Relaxed structures: amorphous SiO2/HfO2 with an oxide layer of 50% Tc and 50% Zr

Each slab has the added oxide between SiO2 below and HfO2 above. Learned potentials melted, quenched and relaxed it. DFT then relaxed only its middle, for up to 12 steps.

A slab (Hf24O118Si24Tc4Zr4), relaxed in r2SCAN:
174
Lattice="10.5 0 0 0 10.5 0 0 0 31" pbc="T T F"
O 9.397 2.346 5.302
O 0.727 4.237 5.336
O 8.346 4.826 5.309
Si 9.644 3.925 5.704
O 1.41 1.772 5.772
O 10.32 10.194 5.793
O 6.551 6.678 5.916
O 3.377 3.662 5.98
Si 10.37 1.303 6.088
Si 1.814 3.294 6.182
O 2.364 9.515 6.297
Si 7.235 5.285 6.426
O 4.699 8.564 6.521
O 6.019 4.172 6.571
Si 0.819 9.331 6.748
O 4.219 6.012 6.841
Si 5.361 7.169 6.908
Si 4.443 4.417 6.963
O 0.429 7.787 7.076
O 9.6 4.135 7.291
Si 3.451 9.07 7.425
O 9.992 1.498 7.67
O 1.483 3.366 7.78
O 7.773 5.666 7.935
O 0.869 9.965 8.248
O 2.749 7.837 8.263
Si 0.24 4.218 8.41
Si 1.226 7.245 8.425
O 5.928 7.349 8.436
O 4.053 10.207 8.428
O 4.112 3.984 8.488
O 0.948 5.666 8.521
Si 10.428 0.563 8.923
Si 7.261 6.747 9.067
O 8.093 8.108 9.425
O 9.067 10.495 9.551
O 6.389 10.315 9.685
O 10.101 3.886 9.822
O 0.644 7.762 9.853
Si 4.769 10.229 9.885
O 0.897 1.105 10.146
Si 3.802 3.998 10.053
Si 7.821 9.605 10.061
O 2.512 3.072 10.348
O 6.89 5.991 10.434
O 3.866 0.912 10.54
O 3.431 5.524 10.467
Si 2.396 1.538 10.831
O 4.559 8.975 10.885
O 4.978 3.472 11.072
Si 9.608 3.685 11.351
Si 0.912 7.743 11.441
O 8.948 2.207 11.471
O 7.904 9.507 11.675
O 2.065 8.849 11.766
O 8.726 4.917 11.861
Si 7.361 5.748 11.963
Si 3.015 5.862 12.002
O 1.452 6.301 11.992
O 10.068 8.147 12.2
Si 3.636 8.675 12.177
O 2.017 1.256 12.362
O 0.347 3.479 12.393
Zr 0.033 1.542 12.565
Si 4.986 3.93 12.644
O 3.868 7.118 12.554
Si 8.564 8.463 12.734
O 6.223 4.959 12.782
O 7.666 7.12 12.751
O 3.507 4.603 12.897
O 3.982 9.518 13.503
O 5.158 2.772 13.752
O 8.698 9.126 14.177
O 9.95 1.061 14.349
O 4.827 5.448 15.105
O 1.422 9.498 15.113
Si 5.3 2.059 15.185
O 6.674 1.207 15.296
Zr 3.286 9.72 15.318
O 3.923 1.168 15.531
Zr 9.965 9.974 15.458
O 0.459 3.618 15.995
O 9.99 7.692 15.992
O 4.092 7.892 16.162
Tc 4.343 6.172 16.516
O 5.311 2.914 16.613
O 7.343 7.664 16.742
O 0.55 1.041 16.783
O 2.889 5.404 17.064
Zr 7.319 1.2 17.201
Tc 8.888 7.224 17.229
O 8.737 10.328 17.177
Tc 0.178 2.635 17.318
O 8.904 2.598 17.31
O 2.877 10.374 17.501
O 9.007 5.527 17.566
O 5.54 5.839 17.69
O 5.564 0.424 17.846
Hf 3.931 1.852 17.769
O 1.962 7.811 17.846
O 2.122 2.827 17.903
O 9.419 8.082 18.618
Tc 2.318 9.172 18.735
O 0.172 3.852 18.839
O 4.206 3.498 19.143
Hf 2.191 4.636 19.113
O 0.715 9.749 19.071
O 10.372 1.415 19.315
O 4.085 8.786 19.279
O 7.467 1.138 19.435
O 7.394 3.821 19.491
O 3.887 0.976 19.641
O 0.589 6.029 19.643
O 7.393 6.317 19.639
O 7.358 9.182 19.628
O 3.766 5.966 19.671
Hf 9.155 10.253 19.69
Hf 5.688 4.956 19.846
Hf 9.101 5.014 19.771
Hf 5.631 10.226 19.879
O 2.128 8.598 20.606
O 2.103 3.552 20.787
Hf 0.433 2.249 21.024
Hf 7.446 2.424 21.035
Hf 3.827 2.353 21.073
Hf 0.467 7.387 21.119
Hf 3.892 7.442 21.06
Hf 7.44 7.722 21.065
O 9.394 8.765 21.088
O 9.271 3.534 21.165
O 5.619 3.51 21.284
O 5.577 8.708 21.288
O 9.128 0.941 21.489
O 5.725 0.991 21.486
O 5.642 6.208 21.501
O 9.177 6.239 21.49
O 2.103 1.146 21.587
O 2.183 6.376 21.689
O 0.403 2.164 23.188
O 3.909 2.16 23.185
O 7.409 2.162 23.186
O 0.401 7.415 23.2
O 3.908 7.412 23.198
O 7.41 7.414 23.199
O 0.411 4.888 23.393
O 3.911 4.886 23.389
O 7.412 4.887 23.391
O 0.41 10.135 23.386
O 3.91 10.133 23.383
O 7.411 10.134 23.386
Hf 2.16 0.749 23.669
Hf 5.662 0.748 23.669
Hf 9.16 0.752 23.672
Hf 2.161 6.001 23.683
Hf 5.663 6 23.682
Hf 9.16 6.004 23.686
Hf 0.411 3.412 24.775
Hf 3.911 3.411 24.772
Hf 7.412 3.411 24.774
Hf 0.409 8.668 24.782
Hf 3.91 8.667 24.778
Hf 7.411 8.666 24.78
O 2.16 2.118 25.14
O 5.66 2.117 25.141
O 9.159 2.119 25.146
O 2.164 4.559 25.206
O 5.661 4.558 25.204
O 9.162 4.56 25.207
O 2.158 7.372 25.153
O 5.66 7.371 25.154
O 9.158 7.372 25.161
O 2.162 9.814 25.2
O 5.659 9.814 25.201
O 9.161 9.815 25.203

A slab (Hf24O118Si24Tc4Zr4), relaxed in r2SCAN:
174
Lattice="10.5 0 0 0 10.5 0 0 0 31" pbc="T T F"
O 9.19 0.723 5.384
O 6.332 1.3 5.364
O 3.861 0.31 5.527
O 1.359 10.039 5.61
O 3.289 8.157 5.79
O 3.444 5.372 5.943
Si 7.74 1.018 6.138
Si 4.929 1.329 6.217
Si 2.856 9.693 6.173
Si 10.483 0.13 6.255
O 4.402 2.863 6.297
Si 3.821 6.833 6.569
O 5.456 6.79 6.587
O 1.947 3.514 6.942
Si 3.469 4.04 6.893
O 7.414 4.981 6.856
O 7.447 10.14 6.92
O 8.003 7.577 6.953
O 0.426 1.409 7.125
O 7.867 2.301 7.124
O 9.841 3.925 7.091
O 9.927 9.384 7.129
Si 6.879 6.454 7.281
Si 0.567 2.962 7.517
Si 8.284 3.799 7.552
Si 8.409 9.022 7.558
O 5.157 0.792 7.751
O 3.045 9.826 7.803
O 3.082 6.84 8.048
O 3.98 4.497 8.398
O 5.314 8.679 8.571
Si 4.472 10.071 8.576
O 6.716 6.516 8.9
O 0.556 2.949 9.135
O 8.104 3.951 9.144
O 8.279 9.181 9.15
Si 3.392 5.769 9.211
Si 5.677 7.509 9.674
O 2.097 5.069 9.857
O 3.986 10.477 10.08
Si 1.66 3.519 10.212
O 4.429 6.58 10.173
O 2.775 2.355 10.284
Si 8.114 3.887 10.717
Si 7.957 8.84 10.717
O 6.407 8.343 10.845
Si 3.672 1.241 11.06
O 8.101 2.327 11.272
O 6.74 4.449 11.318
O 5.099 1.869 11.359
O 9.349 4.623 11.395
O 8.75 7.644 11.457
O 8.302 10.207 11.492
O 1.174 3.788 11.725
Si 8.349 1.075 12.3
Si 0.113 4.806 12.382
O 2.957 0.846 12.492
Zr 6.1 3.036 12.523
O 2.761 6.102 12.496
O 0.056 6.399 12.694
Si 9.113 7.133 12.962
O 9.747 1.37 13.078
O 7.096 1.193 13.327
O 4.61 7.979 13.299
O 4.776 4.016 13.545
O 8.075 6.004 13.653
Tc 3.289 7.044 13.764
O 0.12 4.222 13.879
O 9.102 8.359 13.985
Si 2.696 0.995 14.091
O 7.446 3.436 14.214
O 2.054 8.062 14.274
O 1.229 0.393 14.479
Si 10.278 1.069 14.594
O 2.776 2.489 14.715
Si 7.631 4.95 14.799
O 3.832 0.102 14.91
O 3.811 6.052 15.229
O 9.035 0.284 15.283
Zr 4.227 3.704 15.372
Si 10.354 4.011 15.416
Zr 7.276 1.655 15.481
O 10.373 2.401 15.564
O 6.267 5.161 15.637
O 8.896 4.656 15.815
Hf 8.405 8.821 15.814
O 6.482 10.252 15.788
O 5.318 2.076 15.878
O 6.876 7.682 16.164
O 9.729 7.091 16.295
O 0.702 4.83 16.539
Tc 4.721 10.484 16.566
Hf 5.322 6.652 16.677
O 4.559 8.788 16.727
O 8.117 2.215 17.156
O 4.23 4.465 17.286
O 3.21 0.556 17.449
Tc 9.926 5.933 17.596
O 9.067 9.151 17.635
O 3.302 6.726 17.797
O 5.642 0.415 18.066
O 8.312 5.756 18.103
O 0.092 0.834 18.253
Hf 9.375 2.481 18.614
O 5.708 6.201 18.555
O 0.159 6.93 18.742
Tc 3.62 5.355 18.818
O 10.266 4.232 18.919
O 2.204 4.467 19.088
Hf 2.017 0.663 19.223
Hf 9.531 9.913 19.336
O 7.78 3.479 19.672
O 4.803 4.106 19.787
O 4.39 8.984 19.787
O 7.546 9.327 19.894
O 1.003 9.493 19.875
Zr 6.786 5.245 20.003
Hf 5.737 10.367 20.035
O 8.823 1.189 20.149
O 1.179 2.188 20.084
O 3.781 1.18 20.214
O 3.531 6.314 20.344
O 8.376 6.362 20.533
Hf 0.85 4.052 20.866
O 0.957 6.06 21.065
O 6.128 1.415 21.264
Hf 4.427 2.795 21.289
Hf 7.861 2.509 21.421
O 6.032 6.639 21.352
Hf 4.387 7.834 21.374
Hf 0.903 7.945 21.355
Hf 7.685 7.935 21.396
O 9.589 8.825 21.669
O 9.594 3.658 21.828
O 2.7 3.758 21.824
O 6.274 3.881 21.836
O 2.62 8.753 21.917
O 5.967 9.167 21.884
O 0.867 2.574 23.507
O 4.363 2.575 23.508
O 7.866 2.574 23.508
O 0.867 7.825 23.511
O 4.364 7.824 23.512
O 7.863 7.826 23.512
O 0.864 5.096 23.7
O 4.365 5.096 23.704
O 7.865 5.096 23.702
O 0.865 10.345 23.702
O 4.368 10.348 23.701
O 7.864 10.346 23.705
Hf 2.614 3.978 23.992
Hf 6.114 3.979 23.992
Hf 9.615 3.978 23.992
Hf 2.616 9.228 23.995
Hf 6.114 9.227 23.998
Hf 9.615 9.228 23.996
Hf 0.866 1.313 25.088
Hf 4.366 1.313 25.09
Hf 7.866 1.311 25.091
Hf 0.865 6.561 25.09
Hf 4.364 6.562 25.093
Hf 7.865 6.562 25.091
O 2.616 0.162 25.518
O 6.114 0.156 25.526
O 9.616 0.158 25.523
O 2.614 2.602 25.465
O 6.116 2.596 25.46
O 9.615 2.598 25.461
O 2.612 5.41 25.519
O 6.116 5.407 25.521
O 9.615 5.408 25.519
O 6.112 7.847 25.467
O 9.615 7.849 25.465
O 2.615 7.852 25.468

A slab (Hf24O118Si24Tc4Zr4), relaxed in r2SCAN:
174
Lattice="10.5 0 0 0 10.5 0 0 0 31" pbc="T T F"
O 3.067 4.83 5.361
O 4.667 7.1 5.429
O 5.625 4.54 5.481
O 2.52 8.545 5.556
O 5.421 1.825 5.742
O 1.335 2.779 5.77
O 0.708 10.421 5.813
Si 4.436 5.567 5.875
O 0.04 7.7 5.891
O 4.965 9.688 5.874
O 9.241 5.176 6.001
O 7.597 3.036 6.24
Si 4.02 8.399 6.165
O 3.071 0.876 6.262
Si 5.995 3.208 6.346
Si 1.106 8.886 6.273
Si 1.522 1.25 6.376
Si 2.011 4.146 6.403
Si 4.64 0.647 6.507
Si 10.241 6.297 6.669
O 1.077 5.396 6.857
Si 8.636 4.002 6.971
O 4.352 5.691 7.496
O 9.753 3.099 7.712
O 2.792 3.655 7.756
O 3.855 8.33 7.795
O 1.115 1.322 7.921
O 5.402 3.393 7.87
O 1.316 8.785 7.9
O 5.012 0.699 8.091
O 7.817 4.798 8.127
O 9.558 6.74 8.088
Si 4.153 4.334 8.355
Si 10.461 2.067 8.729
Si 2.661 8.774 8.817
Si 8.626 5.834 9.057
O 9.423 0.981 9.386
O 2.962 10.25 9.393
Si 4.301 0.641 9.535
O 0.689 2.852 9.928
O 4.015 4.776 9.867
O 7.673 6.775 9.949
O 9.616 5.068 10.091
O 3.819 2.075 10.155
O 2.525 7.851 10.151
O 5.28 10.474 10.654
Si 9.287 0.493 10.938
O 9.169 9.401 11.213
Si 4.386 5.135 11.386
O 5.794 5.873 11.427
Si 0.597 2.495 11.499
Si 7.215 6.569 11.49
O 0.178 0.951 11.684
O 8.048 1.226 11.67
Si 3.523 2.405 11.739
Si 9.675 4.924 11.696
Si 2.882 7.724 11.744
O 3.347 6.192 11.998
O 2.019 2.84 12.128
O 9.903 3.389 12.133
O 4.404 3.707 12.162
O 8.217 5.461 12.203
O 3.991 8.813 12.193
Si 4.744 10.236 12.187
O 7.289 7.974 12.28
O 0.406 5.707 12.358
O 3.781 1.02 12.523
Si 8.662 8.795 12.647
O 1.649 7.934 12.766
O 9.636 7.72 13.282
O 5.88 10.374 13.31
O 6.802 3.226 13.405
Si 0.531 6.951 13.395
Zr 7.404 1.097 13.533
O 8.604 9.961 13.779
O 6.346 5.903 13.981
Tc 7.216 4.552 14.439
O 8.967 4.496 14.632
O 0.654 6.489 14.94
O 3.027 2.809 15.041
O 0.626 1.409 15.347
O 8.209 1.556 15.309
O 2.959 8.195 15.25
O 8.177 6.571 15.806
O 6.499 4.124 15.953
Tc 1.727 2.561 16.064
Hf 9.383 0.282 16.165
Hf 9.876 5.6 16.249
O 0.932 4.085 16.378
O 0.57 9.241 16.367
Tc 2.182 8.588 16.672
O 8.032 9.496 16.764
Hf 7.798 7.678 17.346
O 8.852 4.21 17.374
O 3.11 9.783 17.384
O 2.313 1.939 17.52
O 2.251 7.192 17.784
O 9.73 1.094 17.94
O 9.575 6.878 17.913
Zr 7.06 4.299 17.993
O 6.294 6.386 17.979
O 5.788 2.72 18.195
O 1.501 0.274 19.594
O 3.568 2.877 19.59
O 7.816 2.924 19.619
O 7.742 8.07 19.561
O 7.629 0.394 19.735
O 4.303 8.11 19.697
Hf 9.363 1.64 19.765
Hf 5.998 1.659 19.794
O 0.777 5.549 19.802
O 7.72 5.47 19.811
O 4.226 5.56 19.761
O 0.745 8.124 19.766
O 0.887 2.607 19.898
Zr 2.513 6.96 19.934
O 4.166 0.554 19.952
Hf 5.926 6.832 19.98
Zr 9.592 6.878 20.002
Tc 2.467 1.653 20.243
O 5.87 3.095 21.226
Hf 0.753 9.479 21.241
Hf 7.732 9.485 21.202
Hf 0.717 4.238 21.3
Hf 7.759 4.183 21.316
Hf 4.182 4.289 21.282
Hf 4.357 9.46 21.264
O 9.647 0.392 21.445
O 9.506 3.113 21.411
O 6.066 8.322 21.47
O 2.546 8.435 21.479
O 9.474 8.372 21.488
O 6.015 0.334 21.728
O 2.487 3.007 21.705
O 2.507 5.629 21.713
O 5.95 5.601 21.72
O 9.5 5.612 21.729
O 2.435 0.515 21.769
O 0.755 4.505 23.386
O 4.252 4.503 23.387
O 7.752 4.504 23.385
O 0.753 9.755 23.384
O 4.252 9.754 23.385
O 7.753 9.755 23.382
O 0.755 1.782 23.578
O 4.254 1.781 23.579
O 7.753 1.781 23.578
O 0.754 7.032 23.579
O 4.253 7.03 23.582
O 7.754 7.031 23.578
Hf 2.503 0.668 23.869
Hf 6.003 0.668 23.868
Hf 9.504 0.669 23.867
Hf 2.503 5.918 23.871
Hf 6.003 5.917 23.87
Hf 9.504 5.918 23.869
Hf 0.754 3.253 24.968
Hf 4.254 3.253 24.97
Hf 7.754 3.253 24.969
Hf 0.754 8.505 24.969
Hf 4.255 8.504 24.969
Hf 7.754 8.504 24.966
O 2.501 4.548 25.345
O 6.003 4.549 25.344
O 9.503 4.547 25.342
O 2.501 9.799 25.342
O 6.004 9.799 25.341
O 9.502 9.798 25.339
O 2.505 2.106 25.393
O 6.004 2.108 25.393
O 9.503 2.106 25.392
O 2.504 7.357 25.394
O 6.005 7.359 25.392
O 9.504 7.357 25.394

A slab (Hf24O118Si24Tc4Zr4), relaxed in r2SCAN:
174
Lattice="10.5 0 0 0 10.5 0 0 0 31" pbc="T T F"
O 4.816 9.271 5.359
O 5.303 1.534 5.486
O 2.946 6.941 5.582
O 7.318 10.379 5.571
O 1.127 8.597 5.673
O 5.71 4.229 5.786
Si 5.718 0.02 5.933
O 1.994 0.681 6.003
O 0.053 6.23 6.15
O 5.503 6.865 6.067
Si 4.252 7.87 6.075
O 3.381 3.003 6.333
O 7.854 5.862 6.285
Si 1.434 7.113 6.268
O 9.991 10.393 6.277
O 0.699 2.908 6.443
Si 5.011 2.874 6.368
Si 1.025 9.971 6.502
Si 8.499 0.38 6.582
O 8.59 2.023 6.56
Si 6.28 5.552 6.574
Si 2.096 2.129 6.759
Si 9.253 5.872 7.117
Si 9.8 2.844 7.29
O 3.852 8.416 7.542
O 5.594 0.103 7.556
O 9.397 4.352 7.656
O 5.571 2.79 7.912
O 1.685 7.072 7.888
O 1.512 9.627 8.032
O 8.112 10.235 8.026
O 6.005 5.307 8.175
O 2.183 1.842 8.363
O 9.069 6.907 8.381
Si 2.499 8.381 8.424
O 10.091 1.973 8.627
Si 6.66 10.375 8.738
Si 5.738 3.947 9.051
O 6.141 8.995 9.353
Si 0.991 1.93 9.46
O 7.292 4.408 9.816
Si 8.052 5.95 9.797
O 6.842 0.975 9.893
O 2.864 8.175 9.986
O 4.589 3.9 10.141
O 1.166 3.321 10.265
O 7.007 6.96 10.527
O 0.963 0.771 10.564
Si 6.342 8.403 10.83
O 9.235 5.868 10.896
O 1.385 5.809 11.027
Si 7.453 0.568 11.353
Si 3.502 7.659 11.402
O 9.011 0.865 11.5
Si 1.519 4.234 11.51
O 4.047 6.108 11.468
Si 4.347 4.544 11.63
O 4.929 8.408 11.604
O 7.264 9.477 11.635
Si 0.069 0.657 11.928
Si 10.483 6.005 11.864
O 2.95 3.881 12.168
O 6.508 1.498 12.267
O 5.635 4.097 12.514
O 0.379 9.691 12.485
O 0.217 4.474 12.559
O 2.488 8.048 12.6
O 0.019 7.186 12.928
O 0.364 1.831 12.98
Si 6.462 2.84 13.146
Si 1.043 8.452 13.275
O 7.907 3.076 13.754
O 5.305 2.319 14.271
Zr 9.94 3.081 14.271
O 1.117 8.766 14.835
O 6.373 10.309 14.922
O 1.336 4.127 14.976
O 9.147 4.843 15.261
O 8.122 7.313 15.269
O 4.924 7.912 15.35
O 3.726 0.32 15.433
Tc 5.269 0.945 15.432
O 10.148 2.041 15.836
O 4.012 4.191 15.88
Tc 9.121 6.322 16.176
O 0.351 6.579 16.203
Tc 2.412 3.916 16.328
Hf 0.871 8.567 16.844
O 5.789 1.777 16.898
O 2.199 2.307 16.883
Tc 4.569 8.004 16.982
O 2.819 7.812 17.089
O 9.4 8.448 17.247
O 5.212 9.55 17.54
O 1.307 10.361 17.562
O 1.992 4.913 17.655
O 8.462 5.837 17.69
O 5.347 6.706 17.72
O 8.844 0.549 17.793
Hf 0.179 1.593 17.781
Hf 7.514 2.011 18.024
O 9.112 3.18 18.1
Hf 9.12 9.34 19.042
O 0.578 8.32 19.144
O 0.856 2.752 19.294
O 6.922 3.429 19.36
O 6.885 0.887 19.525
O 7.176 8.765 19.467
O 3.739 3.361 19.599
Hf 8.768 4.706 19.641
O 3.718 8.605 19.554
O 0.017 0.371 19.699
O 3.683 0.597 19.665
O 0.141 5.545 19.673
O 3.64 5.851 19.733
O 7.096 5.891 19.813
Zr 1.987 9.817 19.867
Hf 5.401 9.833 19.907
Zr 1.99 4.487 19.967
Zr 5.333 4.66 20.086
O 9.126 8.372 20.921
O 8.979 3.181 20.954
Hf 0.143 1.867 21.141
Hf 3.675 1.999 21.136
Hf 0.231 7.115 21.063
Hf 7.281 7.387 21.131
Hf 7.2 2.011 21.217
Hf 3.671 7.282 21.157
O 1.888 8.41 21.348
O 5.471 8.417 21.351
O 1.896 0.623 21.539
O 1.918 3.164 21.491
O 5.452 3.18 21.475
O 5.449 0.618 21.59
O 1.916 5.879 21.596
O 8.932 5.923 21.573
O 8.845 0.784 21.669
O 5.351 5.925 21.663
O 0.166 1.812 23.268
O 3.665 1.816 23.262
O 7.161 1.813 23.264
O 0.162 7.062 23.273
O 3.667 7.066 23.27
O 7.163 7.063 23.273
O 0.166 4.535 23.464
O 3.66 4.54 23.465
O 7.161 4.538 23.464
O 0.162 9.787 23.459
O 3.661 9.791 23.468
O 7.164 9.785 23.463
Hf 1.912 0.403 23.749
Hf 8.912 0.401 23.75
Hf 5.414 0.4 23.75
Hf 1.913 5.651 23.757
Hf 5.412 5.653 23.758
Hf 8.915 5.652 23.755
Hf 3.662 3.063 24.85
Hf 7.161 3.065 24.848
Hf 0.163 3.066 24.851
Hf 0.163 8.319 24.852
Hf 3.662 8.316 24.854
Hf 7.164 8.314 24.855
O 1.92 1.77 25.223
O 5.414 1.77 25.222
O 8.906 1.773 25.22
O 1.919 7.023 25.226
O 5.413 7.02 25.232
O 8.915 7.022 25.228
O 1.911 4.21 25.283
O 5.409 4.21 25.278
O 8.914 4.212 25.275
O 1.908 9.463 25.277
O 5.414 9.46 25.276
O 8.914 9.464 25.276

A slab (Hf24O118Si24Tc4Zr4), relaxed in r2SCAN:
174
Lattice="10.5 0 0 0 10.5 0 0 0 31" pbc="T T F"
O 3.835 1.949 5.377
O 5.42 7.312 5.375
O 7.179 9.641 5.537
O 4.566 9.791 5.459
O 4.214 4.76 5.624
O 2.009 0.063 5.81
O 2.869 7.014 5.914
O 0.617 8.298 5.867
Si 5.799 8.831 5.942
O 9.753 10.49 5.869
Si 3.579 0.453 6.02
O 0.619 5.64 6.003
Si 4.319 6.324 6.119
O 7.817 1.751 6.226
Si 3.627 3.347 6.223
Si 8.202 0.136 6.349
O 2.006 3.444 6.4
Si 0.658 9.84 6.365
O 9.778 3.491 6.511
Si 1.352 7.005 6.463
Si 0.667 4.243 6.833
Si 8.435 2.931 7.211
O 5.976 8.555 7.535
O 3.978 0.544 7.598
O 4.425 3.103 7.618
O 7.401 4.099 7.734
O 4.625 6.351 7.722
O 8.092 10.269 7.944
O 0.725 9.852 7.974
O 1.272 7.04 8.097
O 0.771 4.534 8.431
Si 4.677 1.736 8.457
Si 5.634 7.336 8.548
O 8.822 2.155 8.578
O 6.238 1.427 8.781
Si 7.788 0.97 8.992
O 6.863 6.361 8.997
Si 7.121 4.792 9.161
Si 1.323 5.849 9.198
Si 0.922 9.868 9.608
O 3.829 1.749 9.822
O 4.907 8.101 9.764
O 5.934 3.987 9.936
O 2.806 5.658 9.858
O 2.446 9.342 9.903
O 0.504 0.914 9.989
O 8.418 4.818 10.096
O 0.307 6.191 10.389
O 8.361 0.608 10.489
Si 3.765 8.78 10.701
O 10.498 9.067 10.749
Si 9.785 1.3 11.019
O 9.389 2.822 11.231
Si 4.015 1.24 11.339
Si 3.217 5.877 11.438
O 4.409 10.139 11.388
Si 5.632 3.829 11.537
Si 8.61 4.166 11.549
O 3.397 7.5 11.668
O 5.091 2.333 11.938
O 4.529 4.998 11.853
Si 0.413 5.921 11.981
O 2.603 1.378 12.106
O 7.117 4.023 12.239
O 1.908 5.345 12.256
O 9.634 5.04 12.442
Si 0.059 8.841 12.4
O 10.448 1.034 12.496
O 0.292 7.297 12.755
O 1.456 9.57 12.906
Si 1.454 0.682 12.997
O 9.286 9.237 13.321
O 2.656 3.492 13.975
O 1.781 1.107 14.542
O 9.748 3.462 14.775
O 2.337 6.69 14.872
O 5.03 5.684 14.974
O 8.173 5.691 15.035
Hf 8.807 9.266 15.279
O 6.891 9.794 15.307
Tc 2.583 2.587 15.374
O 7.072 3.092 15.434
Tc 8.474 4.142 15.617
O 10.453 7.961 15.597
O 4.241 2.715 15.922
O 9.903 0.15 16.039
Tc 1.334 7.064 16.166
O 1.52 3.417 16.356
Tc 4.944 5.9 16.622
O 0.675 5.672 16.814
O 5.253 7.612 16.869
O 2.298 1.079 17.049
O 3.405 5.258 17.097
Zr 6.325 9.612 17.142
Zr 6.067 2.436 17.246
O 8.09 8.49 17.222
O 4.983 0.761 17.346
O 8.823 4.189 17.335
O 6.123 4.793 17.276
O 2.243 7.997 17.36
O 7.482 0.999 17.453
Hf 0.465 0.525 17.624
Hf 3.452 0.985 18.737
O 10.117 1.978 18.676
O 4.649 2.953 18.75
O 4.349 9.519 18.967
O 9.661 9.867 18.953
O 7.248 2.871 19.133
O 4.361 6.351 19.125
O 9.583 6.367 19.058
O 1.754 10.052 19.061
O 7.104 6.4 19.173
O 7.026 9.749 19.232
O 2.184 2.73 19.263
Hf 8.308 4.757 19.325
O 1.865 6.202 19.284
Hf 8.419 8.058 19.323
Hf 8.326 0.993 19.41
Hf 3.128 4.544 19.447
Hf 3.087 7.971 19.437
O 9.856 4.336 20.52
O 4.588 1.062 20.551
Hf 0.642 2.621 20.614
Zr 5.735 2.797 20.65
Hf 0.422 6.243 20.634
Zr 5.717 6.345 20.682
Hf 5.607 9.752 20.703
Hf 0.476 9.861 20.71
O 9.836 8.092 20.821
O 4.543 4.49 20.874
O 9.745 1.042 20.952
O 4.503 8.041 20.993
O 1.836 8.107 21.05
O 7.067 1.065 21.088
O 1.824 4.496 21.118
O 7.114 4.59 21.066
O 7.09 8.063 21.098
O 1.79 0.995 21.201
O 0.681 2.783 22.786
O 5.926 2.799 22.784
O 0.684 6.286 22.787
O 5.929 6.289 22.785
O 0.678 9.792 22.78
O 5.928 9.786 22.777
O 3.205 2.793 22.984
O 8.454 2.792 22.979
O 3.208 6.29 22.98
O 8.46 6.287 22.974
O 3.205 9.791 22.972
O 8.452 9.788 22.984
Hf 2.09 1.04 23.266
Hf 7.342 1.041 23.266
Hf 2.092 4.541 23.272
Hf 7.339 4.541 23.269
Hf 2.092 8.041 23.264
Hf 7.341 8.036 23.266
Hf 4.676 2.792 24.37
Hf 9.926 2.788 24.368
Hf 4.677 6.291 24.37
Hf 9.925 6.286 24.367
Hf 4.676 9.79 24.36
Hf 9.928 9.787 24.365
O 0.719 1.036 24.74
O 5.968 1.042 24.733
O 0.719 4.536 24.742
O 5.97 4.543 24.744
O 0.719 8.043 24.734
O 5.97 8.041 24.737
O 3.529 1.039 24.791
O 8.779 1.041 24.793
O 3.528 4.544 24.801
O 8.778 4.541 24.796
O 3.529 8.044 24.791
O 8.779 8.033 24.793
